Relaxed crystal structures

Ni2TiO4 (P4322), relaxed in r2SCAN:
{"group": "P4_322", "cell": {"a": 5.883, "c": 8.419}, "sites": [["Ni", "4a", 0, 0.2539, 0], ["Ti", "4b", 0.5, 0.2349, 0], ["Ni", "4c", 0.2489, 0.2489, 0.625], ["O", "8d", 0.9785, 0.7422, 0.7431], ["O", "8d", 0.5112, 0.2625, 0.7666]]}

TiV3O6 (R3), relaxed in r2SCAN:
{"group": "R3", "cell": {"a": 4.999, "c": 14.009}, "sites": [["Ti", "3a", 0, 0, 0.148], ["V", "3a", 0, 0, 0.3427], ["V", "3a", 0, 0, 0.6524], ["V", "3a", 0, 0, 0.8442], ["O", "9b", 0.3067, -0.0029, 0.2464], ["O", "9b", 0.6797, 0.9917, 0.7485]]}
